Relaxed structures from a DFT study of an adatom of P on free-standing monolayer h-BN

They can include metastable forms and reference structures, such as a clean host or a free molecule. Learned potentials proposed many of the starting structures, and made any amorphous part.

A slab (B81N81P, charge +1, net moment 4 μB), relaxed in HSE06:
163
Lattice="22.4557 0 0 -11.2278 19.4472 0 0 0 16" pbc="T T F"
B 2.494 -0.001 6.038
B 7.482 -0.002 6.049
B 22.453 -0.002 6.041
N -0.001 1.438 6.045
N 2.494 1.439 6.042
N 4.989 1.439 6.044
B 1.246 2.158 6.046
B 3.74 2.159 6.045
B 6.237 2.16 6.049
B 9.98 12.963 6.05
B 12.474 12.961 6.049
N -7.487 14.403 6.045
N -4.992 14.403 6.049
N 9.979 14.403 6.046
N 12.474 14.403 6.044
B -8.734 15.124 6.042
B -6.24 15.123 6.046
B 8.731 15.122 6.047
B 11.225 15.124 6.043
N -8.735 16.564 6.038
N -6.24 16.564 6.043
N -3.745 16.564 6.048
N 8.731 16.564 6.046
N 11.226 16.564 6.04
B -7.488 17.285 6.04
B -4.991 17.285 6.045
B 9.98 17.285 6.042
B 12.474 17.283 6.038
N -9.982 18.725 6.035
N -7.487 18.725 6.037
N -4.992 18.725 6.044
N 9.979 18.725 6.043
B -6.239 19.444 6.042
B 8.732 19.444 6.048
B 9.98 -0.002 6.058
B 17.465 -0.002 6.059
N 7.484 1.439 6.051
N 9.979 1.438 6.061
N 12.474 1.438 6.069
N 14.969 1.438 6.07
N 17.464 1.438 6.063
N 19.959 1.438 6.053
B -1.248 2.159 6.052
B 8.731 2.157 6.058
B 11.225 2.159 6.067
B 13.722 2.159 6.071
B 16.217 2.157 6.069
B 18.711 2.159 6.061
N -1.249 3.599 6.058
N 1.246 3.599 6.052
N 3.741 3.599 6.051
N 6.236 3.599 6.054
N 8.731 3.599 6.061
N 11.227 3.599 6.07
N 13.722 3.599 6.074
N 16.217 3.599 6.072
N 18.712 3.599 6.066
B -0.002 4.32 6.058
B 2.495 4.32 6.054
B 4.989 4.319 6.054
B 7.483 4.32 6.06
B 9.98 4.32 6.066
B 12.474 4.318 6.072
B 14.968 4.32 6.073
B 17.465 4.32 6.071
B 19.96 4.318 6.065
N -2.496 5.76 6.07
N -0.001 5.76 6.065
N 2.494 5.76 6.061
N 4.989 5.76 6.06
N 7.484 5.76 6.063
N 9.979 5.76 6.069
N 12.474 5.76 6.073
N 14.969 5.76 6.075
N 17.464 5.76 6.074
B -1.248 6.481 6.069
B 1.246 6.479 6.065
B 3.74 6.481 6.062
B 6.237 6.481 6.063
B 8.732 6.479 6.066
B 11.226 6.48 6.071
B 13.723 6.481 6.074
B 16.217 6.479 6.074
B 18.711 6.481 6.073
N -3.744 7.921 6.073
N -1.249 7.921 6.072
N 1.246 7.921 6.069
N 3.741 7.921 6.066
N 6.236 7.921 6.065
N 8.732 7.921 6.066
N 11.227 7.92 6.068
N 13.722 7.92 6.07
N 16.217 7.921 6.072
B -4.991 8.642 6.072
B -2.496 8.64 6.072
B -0.002 8.642 6.071
B 2.495 8.642 6.068
B 4.989 8.64 6.066
B 7.483 8.641 6.065
B 9.98 8.641 6.065
B 12.474 8.64 6.066
B 14.968 8.641 6.069
N -4.992 10.082 6.066
N -2.497 10.082 6.069
N -0.002 10.082 6.071
N 2.494 10.082 6.069
N 4.989 10.082 6.066
N 7.484 10.081 6.063
N 9.979 10.081 6.061
N 12.474 10.081 6.06
N 14.969 10.081 6.062
B -3.745 10.802 6.065
B -1.248 10.803 6.069
B 1.246 10.801 6.069
B 3.74 10.802 6.067
B 6.237 10.802 6.064
B 8.732 10.8 6.059
B 11.225 10.802 6.057
B 13.722 10.802 6.057
B 16.216 10.801 6.061
N -6.24 12.242 6.054
N -3.745 12.242 6.059
N -1.249 12.242 6.065
N 1.246 12.242 6.068
N 3.741 12.242 6.066
N 6.236 12.242 6.06
N 8.731 12.242 6.054
N 11.226 12.242 6.051
N 13.721 12.242 6.051
B -4.991 12.963 6.054
B -2.497 12.962 6.06
B -0.003 12.963 6.065
B 2.494 12.963 6.066
B 4.989 12.961 6.062
B 7.483 12.963 6.055
B 14.968 12.963 6.051
N -2.497 14.403 6.055
N -0.002 14.403 6.062
N 2.493 14.403 6.065
N 4.989 14.403 6.06
N 7.484 14.403 6.052
B -3.746 15.124 6.051
B -1.249 15.124 6.057
B 1.246 15.122 6.063
B 3.74 15.124 6.063
B 6.237 15.124 6.055
N -1.25 16.564 6.056
N 1.246 16.564 6.064
N 3.741 16.564 6.063
N 6.236 16.564 6.055
B -2.497 17.283 6.053
B -0.003 17.285 6.061
B 2.494 17.285 6.065
B 4.989 17.283 6.06
B 7.483 17.284 6.051
N -2.497 18.725 6.052
N -0.002 18.725 6.062
N 2.493 18.724 6.067
N 4.989 18.724 6.062
N 7.484 18.724 6.052
B 1.246 19.444 6.066
B 3.74 19.445 6.066
P -8.927 18.431 9.965

A slab (B81N81P, net moment 1 μB), relaxed in HSE06:
163
Lattice="22.4557 0 0 -11.2278 19.4472 0 0 0 16" pbc="T T F"
B 9.978 -0.001 6.818
B 12.473 -0.001 6.809
B 14.967 -0.001 6.831
N 9.979 1.44 6.826
N 12.473 1.44 6.812
N 14.967 1.44 6.833
B 8.731 2.16 6.849
B 11.225 2.16 6.819
B 13.719 2.16 6.82
N 11.226 3.6 6.822
N 13.721 3.601 6.82
B 9.978 4.321 6.837
B 12.473 4.321 6.819
B 14.967 4.321 6.832
N 9.979 5.761 6.835
N 12.474 5.761 6.818
N 14.969 5.761 6.827
B 8.73 6.481 6.848
B 11.225 6.481 6.823
B 13.721 6.482 6.82
B 16.216 6.482 6.835
N -3.744 7.921 6.837
N 8.731 7.922 6.835
N 11.226 7.922 6.82
N 13.721 7.922 6.817
N 16.216 7.922 6.821
B -4.991 8.642 6.82
B -2.496 8.641 6.834
B 0 8.642 6.849
B 4.989 8.642 6.849
B 7.483 8.641 6.836
B 9.978 8.642 6.823
B 12.473 8.642 6.816
B 14.969 8.642 6.815
N -4.992 10.082 6.805
N -2.497 10.082 6.81
N -0.002 10.083 6.819
N 2.494 10.083 6.824
N 4.989 10.083 6.825
N 7.483 10.083 6.821
N 9.979 10.083 6.817
N 12.474 10.083 6.815
N 14.969 10.083 6.81
B -6.239 10.803 6.805
B -3.744 10.803 6.801
B -1.249 10.803 6.805
B 1.246 10.803 6.812
B 3.741 10.803 6.816
B 6.236 10.802 6.818
B 8.731 10.802 6.817
B 11.226 10.802 6.818
B 13.721 10.803 6.814
N -6.24 12.244 6.803
N -3.745 12.243 6.792
N -1.249 12.243 6.79
N 1.246 12.244 6.795
N 3.741 12.244 6.802
N 6.236 12.243 6.811
N 8.731 12.243 6.819
N 11.226 12.243 6.825
N 13.721 12.244 6.819
B -7.487 12.964 6.818
B -4.992 12.964 6.8
B -2.497 12.964 6.789
B -0.002 12.964 6.789
B 2.493 12.963 6.796
B 4.988 12.963 6.807
B 7.483 12.962 6.82
B 9.978 12.962 6.832
B 12.474 12.963 6.834
N -7.488 14.405 6.836
N -4.993 14.405 6.808
N -2.497 14.404 6.79
N -0.002 14.404 6.786
N 2.493 14.404 6.794
N 4.988 14.404 6.812
N 7.483 14.403 6.835
B -6.24 15.126 6.832
B -3.745 15.125 6.804
B -1.25 15.125 6.79
B 1.245 15.124 6.791
B 3.74 15.124 6.807
B 6.235 15.123 6.833
N -3.745 16.565 6.818
N -1.249 16.565 6.797
N 1.246 16.565 6.795
N 3.741 16.565 6.815
B -4.992 17.287 6.846
B -2.497 17.286 6.812
B -0.002 17.286 6.798
B 2.493 17.285 6.807
B 4.987 17.285 6.841
N -2.496 18.726 6.825
N -0.002 18.726 6.805
N 2.493 18.726 6.812
B 4.991 0.001 6.92
B 7.484 0 6.852
B 17.46 -0.001 6.889
N 4.993 1.439 6.947
N 7.485 1.44 6.866
N 17.46 1.439 6.89
B 6.237 2.16 6.91
B 16.212 2.161 6.857
B 18.701 2.163 6.941
N 6.237 3.601 6.922
N 8.731 3.6 6.855
N 16.216 3.601 6.853
N 18.71 3.601 6.931
B 7.482 4.32 6.883
B 17.462 4.322 6.88
N -2.497 5.76 6.911
N -0.001 5.762 6.948
N 2.495 5.765 6.949
N 4.989 5.762 6.922
N 7.484 5.761 6.874
N 17.464 5.761 6.859
B -3.744 6.481 6.868
B -1.246 6.481 6.905
B 1.249 6.482 6.923
B 3.742 6.482 6.911
B 6.235 6.481 6.883
N -1.249 7.921 6.858
N 1.246 7.923 6.87
N 3.742 7.923 6.867
N 6.236 7.922 6.855
B 2.494 8.642 6.854
N 9.978 14.404 6.857
N 12.473 14.404 6.861
B -8.734 15.125 6.868
B 8.73 15.12 6.862
B 11.226 15.122 6.883
N -8.735 16.566 6.91
N -6.24 16.566 6.855
N 6.236 16.565 6.853
N 8.729 16.562 6.896
N 11.226 16.564 6.935
B -7.486 17.288 6.901
B 7.482 17.282 6.892
B 9.976 17.275 6.945
N -7.486 18.727 6.943
N -4.991 18.726 6.867
N 4.988 18.726 6.851
N 7.482 18.725 6.923
N 19.95 1.439 7.01
B 4.987 4.32 6.967
B 19.957 4.324 6.967
B 12.475 17.282 6.967
N 9.973 18.718 7.011
B 8.724 19.442 6.99
B 2.505 0.011 7.059
B 3.744 2.157 7.055
B 21.165 2.176 7.135
N -1.251 3.601 7.066
N 3.745 3.603 7.056
B 0.014 4.325 7.063
B 2.493 4.325 7.057
N -9.983 18.724 7.063
B 11.219 19.402 7.134
N 2.514 1.433 7.161
N 1.251 3.622 7.163
N -0.028 1.424 7.338
B 1.288 2.184 7.482
P 0.306 1.616 9.214

A slab (B81N81P, net moment 1 μB), relaxed in HSE06:
163
Lattice="22.4557 0 0 -11.2278 19.4472 0 0 0 16" pbc="T T F"
N 13.723 7.925 6.845
N 16.218 7.925 6.847
B -4.99 8.646 6.849
B 12.475 8.646 6.845
B 14.97 8.646 6.839
N -4.99 10.086 6.839
N 12.476 10.085 6.838
N 14.971 10.085 6.828
B -6.238 10.806 6.829
B -3.743 10.806 6.845
B 13.723 10.806 6.831
N -6.237 12.246 6.825
N -3.742 12.247 6.84
N 3.742 12.246 6.842
N 6.237 12.245 6.848
N 13.724 12.245 6.833
B -7.485 12.966 6.831
B -4.99 12.967 6.833
B -2.495 12.967 6.847
B 2.495 12.967 6.844
B 4.99 12.966 6.843
N -7.484 14.407 6.843
N -4.99 14.408 6.837
N -2.495 14.408 6.848
N 0 14.408 6.85
N 2.495 14.407 6.84
N 4.989 14.406 6.847
B -6.238 15.127 6.845
B -3.743 15.128 6.847
B 1.248 15.128 6.847
B 3.743 15.127 6.844
B 4.991 0.002 6.904
B 7.485 0.002 6.891
B 9.981 0.002 6.885
B 12.476 0.002 6.875
B 14.97 0.002 6.88
B 17.462 0.002 6.943
N 2.496 1.444 6.949
N 4.991 1.443 6.914
N 7.486 1.443 6.903
N 9.981 1.443 6.895
N 12.476 1.443 6.884
N 14.97 1.443 6.884
N 17.465 1.443 6.923
B 3.746 2.164 6.926
B 6.239 2.163 6.909
B 8.733 2.163 6.901
B 11.228 2.163 6.891
B 13.722 2.163 6.882
B 16.216 2.164 6.894
B 18.705 2.17 6.935
N -1.247 3.605 6.936
N 1.25 3.607 6.927
N 3.744 3.604 6.917
N 6.238 3.604 6.909
N 8.733 3.604 6.902
N 11.228 3.604 6.89
N 13.723 3.604 6.879
N 16.217 3.604 6.881
N 18.712 3.607 6.903
B -2.497 4.327 6.91
B 0.002 4.327 6.923
B 2.498 4.327 6.916
B 4.992 4.325 6.909
B 7.486 4.324 6.902
B 9.981 4.324 6.893
B 12.475 4.324 6.88
B 14.969 4.325 6.873
B 17.463 4.327 6.883
N -2.495 5.765 6.891
N 0 5.765 6.905
N 2.496 5.766 6.904
N 4.991 5.765 6.899
N 7.486 5.764 6.893
N 9.981 5.764 6.883
N 12.475 5.764 6.87
N 14.97 5.765 6.862
N 17.465 5.766 6.87
B -3.743 6.486 6.874
B -1.247 6.486 6.893
B 1.249 6.486 6.899
B 3.744 6.486 6.896
B 6.239 6.485 6.889
B 8.733 6.485 6.882
B 11.228 6.485 6.87
B 13.722 6.485 6.858
B 16.217 6.486 6.859
N -3.743 7.925 6.863
N -1.247 7.925 6.881
N 1.248 7.925 6.887
N 3.743 7.925 6.882
N 6.238 7.925 6.875
N 8.733 7.925 6.868
N 11.228 7.925 6.857
B -2.495 8.646 6.868
B 0 8.646 6.879
B 2.496 8.646 6.878
B 4.991 8.646 6.871
B 7.486 8.646 6.865
B 9.98 8.646 6.859
N -2.495 10.086 6.858
N 0 10.086 6.868
N 2.495 10.086 6.864
N 4.99 10.085 6.856
N 7.485 10.085 6.856
N 9.98 10.085 6.857
B -1.247 10.807 6.86
B 1.248 10.806 6.861
B 3.743 10.806 6.853
B 6.238 10.806 6.852
B 8.733 10.807 6.863
B 11.228 10.807 6.855
N -1.247 12.247 6.853
N 1.247 12.247 6.851
N 8.733 12.245 6.883
N 11.228 12.245 6.877
B 0 12.967 6.851
B 7.485 12.966 6.874
B 9.98 12.969 6.919
B 12.476 12.966 6.867
N 7.483 14.404 6.901
N 12.478 14.404 6.899
B -8.734 15.125 6.883
B -1.247 15.128 6.853
B 6.239 15.125 6.883
N -8.733 16.567 6.911
N -6.239 16.569 6.86
N -3.743 16.569 6.859
N -1.247 16.568 6.862
N 1.248 16.568 6.853
N 3.744 16.568 6.851
N 6.238 16.567 6.904
B -7.487 17.287 6.893
B -4.991 17.288 6.868
B -2.495 17.288 6.868
B 0 17.288 6.864
B 2.496 17.288 6.856
B 4.992 17.286 6.88
N -7.486 18.729 6.915
N -4.99 18.729 6.885
N -2.495 18.729 6.883
N 0 18.729 6.875
N 2.496 18.729 6.867
N 4.991 18.729 6.894
B 2.499 0.002 6.964
N 0.004 1.451 7
N 19.957 1.45 6.99
B -1.247 2.171 6.983
B 1.256 2.171 6.956
N 9.98 14.403 7.002
B 8.729 15.126 7.003
B 11.232 15.126 7.003
B 7.49 17.272 7.014
B 12.471 17.272 7.021
N -9.98 18.729 7.037
N 7.485 18.729 7.025
B 0.034 0.028 7.108
B 19.926 0.028 7.101
N 8.717 16.553 7.107
N 11.243 16.553 7.11
N 9.98 18.756 7.3
B 9.98 17.237 7.43
P 9.976 18.36 9.175

A slab (B81N81P, net moment 3 μB), relaxed in HSE06:
163
Lattice="22.4557 0 0 -11.2278 19.4472 0 0 0 16" pbc="T T F"
N 0.005 1.438 6.028
N 2.5 1.438 6.031
N 4.995 1.438 6.031
N 7.49 1.438 6.028
N 9.986 1.438 6.023
N 12.481 1.438 6.019
N 14.976 1.438 6.018
N 17.471 1.438 6.02
N 19.966 1.438 6.024
B -1.242 2.158 6.025
B 1.253 2.158 6.029
B 3.748 2.158 6.03
B 6.243 2.158 6.028
B 8.738 2.158 6.024
B 11.233 2.158 6.02
B 13.728 2.158 6.018
B 16.223 2.158 6.019
B 18.718 2.158 6.021
N -1.242 3.599 6.023
N 1.253 3.599 6.026
N 3.748 3.599 6.027
N 6.243 3.599 6.026
N 8.738 3.599 6.022
N 11.233 3.599 6.019
N 13.728 3.599 6.017
N 16.223 3.599 6.018
N 18.718 3.599 6.02
B -2.49 4.319 6.021
B 0.005 4.319 6.024
B 2.5 4.319 6.025
B 4.995 4.319 6.025
B 7.49 4.319 6.023
B 9.986 4.319 6.02
B 12.481 4.319 6.018
B 14.976 4.319 6.017
B 17.471 4.319 6.019
N -2.49 5.759 6.02
N 0.005 5.759 6.021
N 2.5 5.759 6.023
N 4.995 5.759 6.022
N 7.49 5.759 6.021
N 9.986 5.759 6.019
N 12.481 5.759 6.017
N 14.976 5.759 6.017
N 17.471 5.759 6.018
B -3.737 6.48 6.019
B -1.242 6.48 6.02
B 1.253 6.48 6.021
B 3.748 6.48 6.021
B 6.243 6.48 6.02
B 8.738 6.48 6.019
B 11.233 6.48 6.018
B 13.728 6.48 6.018
B 16.223 6.48 6.018
N -3.737 7.92 6.019
N -1.242 7.92 6.019
N 1.253 7.92 6.019
N 3.748 7.92 6.019
N 6.243 7.92 6.019
N 8.738 7.92 6.018
N 11.233 7.92 6.018
N 13.728 7.92 6.019
N 16.223 7.92 6.019
B -4.985 8.64 6.02
B -2.49 8.64 6.019
B 0.005 8.64 6.019
B 2.5 8.64 6.019
B 4.995 8.64 6.018
B 7.49 8.64 6.019
B 9.986 8.64 6.019
B 12.481 8.64 6.019
B 14.976 8.64 6.02
N -4.985 10.081 6.021
N -2.49 10.081 6.02
N 0.005 10.081 6.019
N 2.5 10.081 6.018
N 4.995 10.081 6.018
N 7.49 10.081 6.019
N 9.986 10.081 6.02
N 12.481 10.081 6.021
N 14.976 10.081 6.022
B -6.232 10.801 6.023
B -3.737 10.801 6.022
B -1.242 10.801 6.02
B 1.253 10.801 6.018
B 3.748 10.801 6.018
B 6.243 10.801 6.018
B 8.738 10.801 6.02
B 11.233 10.801 6.022
B 13.728 10.801 6.023
N -6.232 12.242 6.026
N -3.737 12.242 6.024
N -1.242 12.242 6.021
N 1.253 12.242 6.018
N 3.748 12.242 6.018
N 6.243 12.242 6.019
N 8.738 12.242 6.022
N 11.233 12.242 6.025
N 13.728 12.242 6.027
B -7.48 12.962 6.028
B -4.985 12.962 6.027
B -2.49 12.962 6.023
B 0.005 12.962 6.02
B 2.5 12.962 6.018
B 4.995 12.962 6.018
B 7.49 12.962 6.021
B 9.986 12.962 6.024
B 12.481 12.962 6.027
N -7.48 14.403 6.031
N -4.985 14.403 6.029
N -2.49 14.403 6.025
N 0.005 14.403 6.021
N 2.5 14.403 6.019
N 4.995 14.403 6.019
N 7.49 14.403 6.022
N 9.986 14.403 6.027
N 12.481 14.403 6.03
B -8.728 15.123 6.032
B -6.232 15.123 6.032
B -3.737 15.123 6.028
B -1.242 15.123 6.024
B 1.253 15.123 6.02
B 3.748 15.123 6.019
B 6.243 15.123 6.021
B 8.738 15.123 6.025
B 11.233 15.123 6.029
N -8.728 16.563 6.033
N -6.232 16.563 6.034
N -3.737 16.563 6.03
N -1.242 16.563 6.024
N 1.253 16.563 6.02
N 3.748 16.563 6.019
N 6.243 16.563 6.021
N 8.738 16.563 6.026
N 11.233 16.563 6.031
B -9.975 17.284 6.032
B -7.48 17.284 6.034
B -4.985 17.284 6.032
B -2.49 17.284 6.027
B 0.005 17.284 6.022
B 2.5 17.284 6.02
B 4.995 17.284 6.02
B 7.49 17.284 6.024
B 9.985 17.284 6.028
N -9.975 18.724 6.031
N -7.48 18.724 6.034
N -4.985 18.724 6.032
N -2.49 18.724 6.027
N 0.005 18.724 6.022
N 2.5 18.724 6.019
N 4.995 18.724 6.02
N 7.49 18.724 6.023
N 9.985 18.724 6.028
B -11.223 19.445 6.029
B -8.728 19.445 6.032
B -6.232 19.445 6.033
B -3.737 19.444 6.029
B -1.242 19.444 6.024
B 1.253 19.444 6.02
B 3.748 19.444 6.019
B 6.243 19.444 6.021
B 8.738 19.445 6.025
P -9.033 17.966 9.983

A slab (B81N81P, charge -1, net moment 2 μB), relaxed in HSE06:
163
Lattice="22.4557 0 0 -11.2278 19.4472 0 0 0 16" pbc="T T F"
N 0.005 5.768 6.55
B -1.241 6.486 6.54
B 1.253 6.486 6.535
B 3.746 6.486 6.543
N -3.737 7.928 6.538
N -1.242 7.928 6.515
N 1.253 7.928 6.506
N 3.747 7.928 6.515
N 6.242 7.928 6.539
B -2.49 8.648 6.52
B 0.005 8.648 6.502
B 2.5 8.648 6.502
B 4.995 8.648 6.52
N -2.49 10.089 6.511
N 0.005 10.089 6.489
N 2.5 10.089 6.489
N 4.995 10.089 6.508
N 7.49 10.089 6.547
B -3.738 10.811 6.533
B -1.243 10.809 6.499
B 1.253 10.809 6.487
B 3.748 10.809 6.497
B 6.243 10.811 6.528
N -3.737 12.249 6.541
N -1.242 12.249 6.503
N 1.253 12.249 6.488
N 3.747 12.249 6.498
N 6.242 12.249 6.534
B -2.491 12.971 6.529
B 0.005 12.97 6.501
B 2.501 12.97 6.498
B 4.997 12.971 6.522
N -2.489 14.41 6.546
N 0.005 14.41 6.515
N 2.5 14.41 6.512
N 4.994 14.41 6.537
B -1.244 15.13 6.541
B 1.253 15.13 6.522
B 3.749 15.13 6.534
N 1.253 16.571 6.544
B 9.982 0.003 6.606
B 12.48 0.003 6.587
B 14.979 0.003 6.598
B 17.479 0.001 6.648
N 9.984 1.445 6.614
N 12.48 1.445 6.599
N 14.976 1.445 6.607
N 17.472 1.444 6.642
B 8.733 2.163 6.626
B 11.231 2.164 6.606
B 13.729 2.164 6.602
B 16.228 2.163 6.618
N -1.241 3.607 6.616
N 1.253 3.609 6.62
N 3.747 3.607 6.622
N 6.241 3.605 6.62
N 8.737 3.606 6.612
N 11.232 3.606 6.605
N 13.728 3.606 6.602
N 16.224 3.606 6.605
N 18.72 3.605 6.612
B -2.486 4.323 6.596
B 0.007 4.323 6.595
B 2.498 4.323 6.597
B 4.991 4.323 6.602
B 7.486 4.324 6.604
B 9.983 4.326 6.603
B 12.48 4.327 6.601
B 14.978 4.326 6.598
B 17.474 4.324 6.597
N -2.489 5.767 6.559
N 2.5 5.768 6.552
N 4.994 5.767 6.564
N 7.489 5.767 6.579
N 9.985 5.767 6.592
N 12.48 5.768 6.597
N 14.976 5.767 6.589
N 17.471 5.767 6.574
B -3.736 6.487 6.556
B 6.241 6.487 6.56
B 8.736 6.488 6.58
B 11.232 6.489 6.595
B 13.728 6.489 6.594
B 16.224 6.488 6.577
N 8.737 7.929 6.57
N 11.233 7.929 6.595
N 13.728 7.929 6.595
N 16.223 7.929 6.569
B -4.985 8.65 6.552
B 7.49 8.65 6.551
B 9.985 8.652 6.587
B 12.48 8.654 6.605
B 14.975 8.653 6.587
N -4.985 10.089 6.55
N 9.985 10.09 6.596
N 12.48 10.091 6.627
N 14.976 10.09 6.598
B -6.234 10.814 6.583
B 8.739 10.814 6.579
B 11.233 10.818 6.634
B 13.727 10.818 6.635
N -6.232 12.25 6.602
N 8.737 12.25 6.596
B -4.987 12.973 6.583
B 7.492 12.973 6.575
N -4.983 14.409 6.61
N 7.488 14.409 6.599
B -3.741 15.131 6.59
B 6.246 15.131 6.579
N -3.738 16.57 6.617
N -1.243 16.57 6.563
N 3.748 16.57 6.556
N 6.243 16.57 6.604
B -2.495 17.29 6.6
B 0.004 17.29 6.563
B 2.502 17.29 6.559
B 5 17.29 6.59
N -2.491 18.731 6.62
N 0.005 18.731 6.583
N 2.501 18.731 6.579
N 4.997 18.731 6.609
B 7.482 0.001 6.66
N 0.006 1.448 6.724
N 2.499 1.448 6.728
N 4.993 1.445 6.707
N 7.489 1.444 6.653
N 19.968 1.445 6.697
B -1.235 2.159 6.679
B 1.253 2.16 6.693
B 3.741 2.16 6.686
B 6.235 2.161 6.66
B 18.726 2.161 6.65
N 11.233 12.252 6.679
N 13.728 12.252 6.682
B -7.482 12.979 6.665
B 9.987 12.979 6.66
B 12.48 12.986 6.74
N -7.477 14.41 6.712
N 9.983 14.41 6.705
B -6.237 15.133 6.683
B 8.742 15.133 6.673
N -6.231 16.569 6.721
N 8.736 16.569 6.71
B -4.994 17.288 6.681
B 7.499 17.288 6.669
N -4.987 18.73 6.705
N 7.492 18.73 6.692
B -6.247 19.444 6.764
B 8.752 19.444 6.753
N 12.48 14.409 6.851
B -8.725 15.149 6.856
B 11.23 15.149 6.852
B -7.496 17.279 6.865
B 10.001 17.279 6.857
N -7.48 18.732 6.869
N 9.984 18.732 6.861
B -11.205 19.444 6.865
B -8.746 19.444 6.869
N -8.71 16.56 6.989
N 11.214 16.56 6.985
N -9.976 18.752 6.994
B -9.976 17.289 7.44
P -9.98 17.283 9.513

A slab (B81N81P, charge +1, net moment 2 μB), relaxed in rev-vdW-DF2:
163
Lattice="22.5838 0 0 -11.2919 19.5581 0 0 0 16" pbc="T T F"
B 7.532 0.002 6.818
B 10.037 0.002 6.802
B 12.543 0.002 6.817
N 7.529 1.45 6.808
N 10.037 1.45 6.796
N 12.546 1.45 6.813
N 5.021 1.45 6.85
B 6.279 2.176 6.817
B 8.784 2.175 6.794
B 11.29 2.175 6.798
B 13.795 2.176 6.827
N 3.766 3.623 6.838
N 6.275 3.623 6.799
N 8.783 3.622 6.783
N 11.291 3.622 6.79
N 13.8 3.623 6.817
B 5.024 4.35 6.806
B 7.531 4.348 6.783
B 10.037 4.347 6.781
B 12.544 4.348 6.798
B 15.05 4.35 6.828
B 2.517 4.352 6.845
N 0.001 5.792 6.845
N 2.511 5.795 6.814
N 5.02 5.795 6.786
N 7.529 5.795 6.772
N 10.037 5.795 6.775
N 12.546 5.795 6.791
N 15.054 5.795 6.813
N 17.564 5.795 6.837
B -3.767 6.522 6.832
B -1.255 6.522 6.834
B 1.257 6.522 6.815
B 3.768 6.521 6.79
B 6.276 6.52 6.773
B 8.783 6.519 6.77
B 11.291 6.519 6.781
B 13.799 6.52 6.799
B 16.307 6.522 6.817
N -3.764 7.967 6.809
N -1.255 7.966 6.804
N 1.255 7.967 6.79
N 3.765 7.968 6.776
N 6.274 7.968 6.768
N 8.783 7.967 6.772
N 11.292 7.967 6.784
N 13.801 7.968 6.797
N 16.31 7.968 6.806
B -5.02 8.693 6.803
B -2.51 8.693 6.799
B 0.001 8.693 6.789
B 2.511 8.693 6.778
B 5.02 8.692 6.771
B 7.529 8.69 6.773
B 10.037 8.689 6.783
B 12.546 8.69 6.795
B 15.054 8.692 6.802
N -5.019 10.141 6.799
N -2.51 10.14 6.786
N 0 10.14 6.775
N 2.51 10.141 6.772
N 5.019 10.141 6.776
N 7.528 10.14 6.786
N 10.037 10.14 6.8
N 12.546 10.14 6.809
N 15.055 10.141 6.808
B -6.274 10.864 6.808
B -3.764 10.865 6.792
B -1.255 10.866 6.778
B 1.255 10.865 6.773
B 3.764 10.864 6.777
B 6.273 10.862 6.79
B 8.783 10.859 6.806
B 11.292 10.859 6.818
B 13.801 10.861 6.819
N -6.275 12.315 6.821
N -3.765 12.315 6.795
N -1.255 12.314 6.777
N 1.256 12.315 6.775
N 3.766 12.315 6.79
N 6.274 12.313 6.814
N 8.783 12.312 6.839
N 13.801 12.313 6.843
B -7.527 13.035 6.845
B -5.018 13.038 6.815
B -2.509 13.039 6.788
B 0 13.039 6.778
B 2.509 13.038 6.788
B 5.018 13.035 6.814
B 7.527 13.029 6.845
N -5.02 14.489 6.828
N -2.51 14.488 6.795
N 0.001 14.488 6.786
N 2.511 14.489 6.804
N 5.021 14.488 6.845
B -3.763 15.212 6.814
B -1.255 15.212 6.792
B 1.254 15.212 6.798
B 3.762 15.211 6.834
N -3.765 16.662 6.821
N -1.255 16.661 6.798
N 1.256 16.662 6.809
B -5.015 17.386 6.845
B -2.508 17.386 6.808
B -0.001 17.386 6.803
B 2.506 17.386 6.832
N -5.018 18.835 6.842
N -2.509 18.835 6.808
N 0 18.835 6.805
N 2.508 18.835 6.837
B 2.53 0.008 6.948
B 5.028 0.004 6.865
B 15.047 0.004 6.864
B 17.545 0.008 6.947
N 2.513 1.451 6.922
N 15.054 1.45 6.857
N 17.562 1.451 6.929
B 1.271 2.187 6.939
B 3.775 2.18 6.868
B 16.299 2.18 6.879
B 18.803 2.187 6.947
N -1.255 3.619 6.934
N 1.257 3.623 6.89
N 16.308 3.623 6.857
N 18.817 3.623 6.902
B -2.514 4.352 6.897
B 0.004 4.352 6.89
B 17.557 4.352 6.864
N -2.51 5.793 6.854
N 11.292 12.312 6.851
B 10.037 13.026 6.869
B 12.548 13.029 6.866
N -7.53 14.488 6.873
N 7.528 14.485 6.89
N 10.037 14.484 6.923
N 12.546 14.484 6.909
B -8.779 15.205 6.912
B -6.271 15.211 6.859
B 6.27 15.205 6.89
B 8.779 15.19 6.94
B 11.295 15.19 6.949
N -6.275 16.662 6.873
N 3.766 16.662 6.854
N 6.276 16.662 6.934
B -7.52 17.386 6.912
B 5.011 17.386 6.897
N -7.525 18.835 6.908
N 5.016 18.835 6.902
N 0.004 1.452 7.023
N 20.071 1.452 7.026
B -1.255 2.189 7.002
N -8.785 16.662 6.951
N 8.782 16.656 7.024
N 11.293 16.655 7.03
B -10.024 17.377 7.012
B 7.515 17.377 7.002
N -10.032 18.835 7.03
N 7.523 18.835 7.026
B 0.057 0.033 7.108
B 20.018 0.033 7.107
B 10.037 17.32 7.108
N 10.037 18.834 7.366
P 10.036 18.835 9.232
